Relaxed crystal structures

Nb3Ni (Pm-3n), relaxed in PBE:
{"group": "Pm-3n", "cell": {"a": 5.09}, "sites": [["Nb", "6c", 0.25, 0, 0.5], ["Ni", "2a", 0, 0, 0]]}

Nb3Fe (Pm-3n), relaxed in PBE:
{"group": "Pm-3n", "cell": {"a": 5.083}, "sites": [["Nb", "6c", 0.25, 0, 0.5], ["Fe", "2a", 0, 0, 0]]}

Nb3Mn (Pm-3n), relaxed in PBE:
{"group": "Pm-3n", "cell": {"a": 5.109}, "sites": [["Nb", "6c", 0.25, 0, 0.5], ["Mn", "2a", 0, 0, 0]]}

Zr3Ru (Pm-3n), relaxed in PBE:
{"group": "Pm-3n", "cell": {"a": 5.421}, "sites": [["Zr", "6c", 0.25, 0, 0.5], ["Ru", "2a", 0, 0, 0]]}

Nb3Si (Pm-3n), relaxed in PBE:
{"group": "Pm-3n", "cell": {"a": 5.112}, "sites": [["Nb", "6c", 0.25, 0, 0.5], ["Si", "2a", 0, 0, 0]]}
